Relaxed structures from a DFT study of InP (F-43m); in shear on (110) along [1-10]

They can include metastable forms, forms that only their symmetry keeps from distorting, and reference structures, such as a clean host or a free molecule. Many lattices were held, and may come from another functional.

The crystal (InP), relaxed in r2SCAN with its shear strain held at 1.4% and its other strains free:
{"group": "F222", "cell": {"a": 5.865, "b": 5.906, "c": 5.947}, "sites": [["In", "4a", 0, 0, 0], ["P", "4c", 0.25, 0.25, 0.25]]}

The crystal (InP), relaxed in r2SCAN with its shear strain held at 3.5% and its other strains free:
{"group": "C2", "cell": {"a": 5.799, "b": 5.914, "c": 4.173, "beta": 133.98}, "sites": [["In", "2a", 0, 0.0001, 0], ["P", "2b", 0, 0.7499, 0.5]]}

The crystal (InP), relaxed in r2SCAN with its shear strain held at 7% and its other strains free:
{"group": "C2", "cell": {"a": 5.686, "b": 5.932, "c": 4.164, "beta": 132.91}, "sites": [["In", "2a", 0, 0.0002, 0], ["P", "2b", 0, 0.7498, 0.5]]}

The crystal (InP), relaxed in r2SCAN with its shear strain held at 10.5% and its other strains free:
{"group": "C2", "cell": {"a": 5.567, "b": 5.963, "c": 4.15, "beta": 131.82}, "sites": [["In", "2a", 0, 0.0004, 0], ["P", "2b", 0, 0.7496, 0.5]]}

The crystal (InP), relaxed in r2SCAN with its shear strain held at 14% and its other strains free:
{"group": "C2", "cell": {"a": 5.442, "b": 6.005, "c": 4.132, "beta": 130.68}, "sites": [["In", "2a", 0, 0.0007, 0], ["P", "2b", 0, 0.7493, 0.5]]}

The crystal (InP), relaxed in r2SCAN with its shear strain held at 17.5% and its other strains free:
{"group": "C2", "cell": {"a": 5.312, "b": 6.057, "c": 4.109, "beta": 129.49}, "sites": [["In", "2a", 0, 0.0011, 0], ["P", "2b", 0, 0.7489, 0.5]]}

The crystal (InP), relaxed in r2SCAN with its shear strain held at 21% and its other strains free:
{"group": "C2", "cell": {"a": 5.18, "b": 6.113, "c": 4.085, "beta": 128.26}, "sites": [["In", "2a", 0, 0.0014, 0], ["P", "2b", 0, 0.7486, 0.5]]}

The crystal (InP), relaxed in r2SCAN with its shear strain held at 24.5% and its other strains free:
{"group": "C2", "cell": {"a": 5.045, "b": 6.174, "c": 4.058, "beta": 126.98}, "sites": [["In", "2a", 0, 0.0019, 0], ["P", "2b", 0, 0.7481, 0.5]]}

The crystal (InP), relaxed in r2SCAN with its shear strain held at 28% and its other strains free:
{"group": "C2", "cell": {"a": 4.908, "b": 6.236, "c": 4.03, "beta": 125.65}, "sites": [["In", "2a", 0, 0.0024, 0], ["P", "2b", 0, 0.7476, 0.5]]}

The crystal (InP), relaxed in r2SCAN with its shear strain held at 31.5% and its other strains free:
{"group": "C2", "cell": {"a": 4.771, "b": 6.299, "c": 4.001, "beta": 124.25}, "sites": [["In", "2a", 0, 0.003, 0], ["P", "2b", 0, 0.747, 0.5]]}

The crystal (InP), relaxed in r2SCAN with its shear strain held at 35% and its other strains free:
{"group": "C2", "cell": {"a": 4.635, "b": 6.362, "c": 3.97, "beta": 122.76}, "sites": [["In", "2b", 0, 0.0037, 0.5], ["P", "2a", 0, 0.7463, 0]]}

The crystal (InP), relaxed in r2SCAN with its shear strain held at 38.5% and its other strains free:
{"group": "C2", "cell": {"a": 4.494, "b": 6.431, "c": 3.935, "beta": 121.18}, "sites": [["In", "2a", 0, 0.0046, 0], ["P", "2b", 0, 0.7454, 0.5]]}

The crystal (InP), relaxed in r2SCAN with its shear strain held at 42% and its other strains free:
{"group": "C2", "cell": {"a": 4.354, "b": 6.496, "c": 3.9, "beta": 119.53}, "sites": [["In", "2a", 0, 0.0056, 0], ["P", "2b", 0, 0.7444, 0.5]]}

The crystal (InP), relaxed in r2SCAN with its shear strain held at 45.5% and its other strains free:
{"group": "C2", "cell": {"a": 4.219, "b": 6.557, "c": 3.865, "beta": 117.76}, "sites": [["In", "2a", 0, 0.0069, 0], ["P", "2b", 0, 0.7431, 0.5]]}

The crystal (InP), relaxed in r2SCAN with its shear strain held at 52.5% and its other strains free:
{"group": "C2", "cell": {"a": 3.969, "b": 6.674, "c": 3.784, "beta": 113.64}, "sites": [["In", "2a", 0, 0.0105, 0], ["P", "2b", 0, 0.7395, 0.5]]}

The crystal (InP), relaxed in r2SCAN with its shear strain held at 56% and its other strains free:
{"group": "C2", "cell": {"a": 3.868, "b": 6.732, "c": 3.722, "beta": 110.96}, "sites": [["In", "2a", 0, 0.0138, 0], ["P", "2b", 0, 0.7362, 0.5]]}

The crystal (InP), relaxed in r2SCAN with its shear strain held at 49% and its other strains free:
{"group": "C2", "cell": {"a": 4.091, "b": 6.616, "c": 3.826, "beta": 115.78}, "sites": [["In", "2b", 0, 0.0085, 0.5], ["P", "2a", 0, 0.7415, 0]]}

The crystal (InP), relaxed in PBEsol with its shear strain held at 1.4% and its other strains free:
{"group": "F222", "cell": {"a": 5.838, "b": 5.879, "c": 5.92}, "sites": [["In", "4a", 0, 0, 0], ["P", "4c", 0.25, 0.25, 0.25]]}

The crystal (InP), relaxed in PBEsol with its shear strain held at 3.5% and its other strains free:
{"group": "C2", "cell": {"a": 5.772, "b": 5.887, "c": 4.153, "beta": 133.98}, "sites": [["In", "2a", 0, 0.0001, 0], ["P", "2b", 0, 0.7499, 0.5]]}

The crystal (InP), relaxed in PBEsol with its shear strain held at 7% and its other strains free:
{"group": "C2", "cell": {"a": 5.66, "b": 5.906, "c": 4.145, "beta": 132.92}, "sites": [["In", "2a", 0, 0.0002, 0], ["P", "2b", 0, 0.7498, 0.5]]}

The crystal (InP), relaxed in PBEsol with its shear strain held at 10.5% and its other strains free:
{"group": "C2", "cell": {"a": 5.541, "b": 5.936, "c": 4.131, "beta": 131.82}, "sites": [["In", "2b", 0, 0.0004, 0.5], ["P", "2a", 0, 0.7496, 0]]}

The crystal (InP), relaxed in PBEsol with its shear strain held at 14% and its other strains free:
{"group": "C2", "cell": {"a": 5.416, "b": 5.977, "c": 4.113, "beta": 130.69}, "sites": [["In", "2a", 0, 0.0007, 0], ["P", "2b", 0, 0.7493, 0.5]]}

The crystal (InP), relaxed in PBEsol with its shear strain held at 17.5% and its other strains free:
{"group": "C2", "cell": {"a": 5.287, "b": 6.028, "c": 4.09, "beta": 129.49}, "sites": [["In", "2a", 0, 0.0011, 0], ["P", "2b", 0, 0.7489, 0.5]]}

The crystal (InP), relaxed in PBEsol with its shear strain held at 21% and its other strains free:
{"group": "C2", "cell": {"a": 5.155, "b": 6.083, "c": 4.065, "beta": 128.26}, "sites": [["In", "2a", 0, 0.0015, 0], ["P", "2b", 0, 0.7485, 0.5]]}

The crystal (InP), relaxed in PBEsol with its shear strain held at 24.5% and its other strains free:
{"group": "C2", "cell": {"a": 5.019, "b": 6.147, "c": 4.037, "beta": 126.97}, "sites": [["In", "2a", 0, 0.002, 0], ["P", "2b", 0, 0.748, 0.5]]}

The crystal (InP), relaxed in PBEsol with its shear strain held at 28% and its other strains free:
{"group": "C2", "cell": {"a": 4.881, "b": 6.21, "c": 4.009, "beta": 125.65}, "sites": [["In", "2a", 0, 0.0025, 0], ["P", "2b", 0, 0.7475, 0.5]]}

The crystal (InP), relaxed in PBEsol with its shear strain held at 31.5% and its other strains free:
{"group": "C2", "cell": {"a": 4.739, "b": 6.278, "c": 3.977, "beta": 124.26}, "sites": [["In", "2a", 0, 0.0031, 0], ["P", "2b", 0, 0.7469, 0.5]]}

The crystal (InP), relaxed in PBEsol with its shear strain held at 38.5% and its other strains free:
{"group": "C2", "cell": {"a": 4.446, "b": 6.42, "c": 3.911, "beta": 121.32}, "sites": [["In", "2a", 0, 0.0045, 0], ["P", "2b", 0, 0.7455, 0.5]]}

The crystal (InP), relaxed in PBEsol with its shear strain held at 42% and its other strains free:
{"group": "C2", "cell": {"a": 4.299, "b": 6.489, "c": 3.879, "beta": 119.75}, "sites": [["In", "2b", 0, 0.0053, 0.5], ["P", "2a", 0, 0.7447, 0]]}

The crystal (InP), relaxed in PBEsol with its shear strain held at 45.5% and its other strains free:
{"group": "C2", "cell": {"a": 4.154, "b": 6.56, "c": 3.843, "beta": 118.01}, "sites": [["In", "2a", 0, 0.0064, 0], ["P", "2b", 0, 0.7436, 0.5]]}

The crystal (InP), relaxed in PBEsol with its shear strain held at 35% and its other strains free:
{"group": "C2", "cell": {"a": 4.594, "b": 6.348, "c": 3.945, "beta": 122.82}, "sites": [["In", "2a", 0, 0.0037, 0], ["P", "2b", 0, 0.7463, 0.5]]}

The crystal (InP), relaxed in RPBE with its shear strain held at 1.4% and its other strains free:
{"group": "F222", "cell": {"a": 5.975, "b": 6.017, "c": 6.059}, "sites": [["In", "4a", 0, 0, 0], ["P", "4c", 0.25, 0.25, 0.25]]}

The crystal (InP), relaxed in RPBE with its shear strain held at 3.5% and its other strains free:
{"group": "C2", "cell": {"a": 5.908, "b": 6.024, "c": 4.251, "beta": 133.98}, "sites": [["In", "2a", 0, 0, 0], ["P", "2b", 0, 0.75, 0.5]]}

The crystal (InP), relaxed in RPBE with its shear strain held at 7% and its other strains free:
{"group": "C2", "cell": {"a": 5.794, "b": 6.041, "c": 4.244, "beta": 132.92}, "sites": [["In", "2a", 0, 0.0002, 0], ["P", "2b", 0, 0.7498, 0.5]]}

The crystal (InP), relaxed in RPBE with its shear strain held at 10.5% and its other strains free:
{"group": "C2", "cell": {"a": 5.675, "b": 6.07, "c": 4.23, "beta": 131.82}, "sites": [["In", "2a", 0, 0.0004, 0], ["P", "2b", 0, 0.7496, 0.5]]}

The crystal (InP), relaxed in RPBE with its shear strain held at 14% and its other strains free:
{"group": "C2", "cell": {"a": 5.549, "b": 6.111, "c": 4.211, "beta": 130.65}, "sites": [["In", "2a", 0, 0.0007, 0], ["P", "2b", 0, 0.7493, 0.5]]}

The crystal (InP), relaxed in RPBE with its shear strain held at 17.5% and its other strains free:
{"group": "C2", "cell": {"a": 5.421, "b": 6.157, "c": 4.19, "beta": 129.47}, "sites": [["In", "2a", 0, 0.001, 0], ["P", "2b", 0, 0.749, 0.5]]}

The crystal (InP), relaxed in RPBE with its shear strain held at 21% and its other strains free:
{"group": "C2", "cell": {"a": 5.289, "b": 6.211, "c": 4.165, "beta": 128.22}, "sites": [["In", "2b", 0, 0.0014, 0.5], ["P", "2a", 0, 0.7486, 0]]}

The crystal (InP), relaxed in RPBE with its shear strain held at 24.5% and its other strains free:
{"group": "C2", "cell": {"a": 5.153, "b": 6.272, "c": 4.138, "beta": 126.93}, "sites": [["In", "2a", 0, 0.0019, 0], ["P", "2b", 0, 0.7481, 0.5]]}

The crystal (InP), relaxed in RPBE with its shear strain held at 28% and its other strains free:
{"group": "C2", "cell": {"a": 5.016, "b": 6.332, "c": 4.108, "beta": 125.56}, "sites": [["In", "2b", 0, 0.0024, 0.5], ["P", "2a", 0, 0.7476, 0]]}

The crystal (InP), relaxed in RPBE with its shear strain held at 31.5% and its other strains free:
{"group": "C2", "cell": {"a": 4.878, "b": 6.397, "c": 4.077, "beta": 124.13}, "sites": [["In", "2a", 0, 0.003, 0], ["P", "2b", 0, 0.747, 0.5]]}

The crystal (InP), relaxed in RPBE with its shear strain held at 35% and its other strains free:
{"group": "C2", "cell": {"a": 4.742, "b": 6.458, "c": 4.045, "beta": 122.62}, "sites": [["In", "2b", 0, 0.0038, 0.5], ["P", "2a", 0, 0.7462, 0]]}

The crystal (InP), relaxed in RPBE with its shear strain held at 38.5% and its other strains free:
{"group": "C2", "cell": {"a": 4.6, "b": 6.526, "c": 4.008, "beta": 121.0}, "sites": [["In", "2a", 0, 0.0048, 0], ["P", "2b", 0, 0.7452, 0.5]]}

The crystal (InP), relaxed in RPBE with its shear strain held at 45.5% and its other strains free:
{"group": "C2", "cell": {"a": 4.32, "b": 6.659, "c": 3.929, "beta": 117.48}, "sites": [["In", "2b", 0, 0.0073, 0.5], ["P", "2a", 0, 0.7427, 0]]}

The crystal (InP), relaxed in RPBE with its shear strain held at 49% and its other strains free:
{"group": "C2", "cell": {"a": 4.187, "b": 6.721, "c": 3.886, "beta": 115.49}, "sites": [["In", "2a", 0, 0.009, 0], ["P", "2b", 0, 0.741, 0.5]]}

The crystal (InP), relaxed in RPBE with its shear strain held at 52.5% and its other strains free:
{"group": "C2", "cell": {"a": 4.058, "b": 6.789, "c": 3.837, "beta": 113.27}, "sites": [["In", "2b", 0, 0.0112, 0.5], ["P", "2a", 0, 0.7388, 0]]}

The crystal (InP), relaxed in RPBE with its shear strain held at 42% and its other strains free:
{"group": "C2", "cell": {"a": 4.458, "b": 6.593, "c": 3.969, "beta": 119.3}, "sites": [["In", "2a", 0, 0.0059, 0], ["P", "2b", 0, 0.7441, 0.5]]}
